Relaxed structures from a DFT study of a free-standing (100) film of 8 cation layers cut from tetragonal (P42/nmc) HfO2; indexed on a 3.6 × 3.6 × 5.2 Å cell, at +3% biaxial strain, bare

They can include metastable forms, forms that only their symmetry keeps from distorting, and reference structures, such as a clean host or a free molecule. Many lattices were held, and may come from another functional. Learned potentials proposed many of the starting structures, and made any amorphous part.

A bulk crystal (HfO2), relaxed in r2SCAN+rVV10 with the lattice of the film's plane held:
{"group": "Pmmn", "origin": 2, "cell": {"a": 3.483, "b": 3.672, "c": 5.312}, "sites": [["Hf", "2a", 0.25, 0.25, 0.7446], ["O", "2b", 0.25, 0.75, 0.058], ["O", "2b", 0.25, 0.75, 0.5604]]}

A film (16 Hf and 32 O atoms), relaxed in r2SCAN+rVV10:
48
Lattice="5.3118 0 0 0 7.3445 0 0 0 26.7" pbc="T T F"
O 0.16 1.835 6.997
O 2.578 1.834 7.044
O 0.16 5.506 6.997
O 2.578 5.507 7.043
Hf 1.267 3.671 7.384
Hf 1.268 7.343 7.384
Hf 3.999 1.835 8.449
Hf 3.999 5.507 8.449
O 5.087 3.671 8.716
O 5.087 7.343 8.715
O 2.575 3.671 8.89
O 2.575 7.343 8.891
O 3.695 1.835 10.563
O 3.695 5.507 10.563
O 1.188 1.834 10.742
O 1.188 5.506 10.742
Hf 2.171 3.67 10.948
Hf 2.171 7.342 10.948
Hf 4.959 1.834 12.144
Hf 4.959 5.506 12.144
O 0.641 3.67 12.359
O 0.641 7.342 12.359
O 3.448 -0.001 12.5
O 3.448 3.672 12.5
O 4.515 1.835 14.199
O 4.515 5.507 14.199
O 2.01 1.835 14.34
O 2.01 5.507 14.34
Hf 3.005 3.671 14.555
Hf 3.005 7.344 14.555
Hf 0.481 1.835 15.751
Hf 0.481 5.507 15.751
O 1.465 3.671 15.957
O 1.465 7.344 15.957
O 4.269 0 16.136
O 4.269 3.672 16.136
O 0.08 1.836 17.809
O 0.08 5.508 17.809
O 2.88 1.836 17.984
O 2.88 5.509 17.984
Hf 3.968 0 18.251
Hf 3.968 3.672 18.251
Hf 1.387 1.836 19.315
Hf 1.387 5.509 19.315
O 0.077 0 19.656
O 2.496 0 19.703
O 0.077 3.672 19.656
O 2.496 3.673 19.703
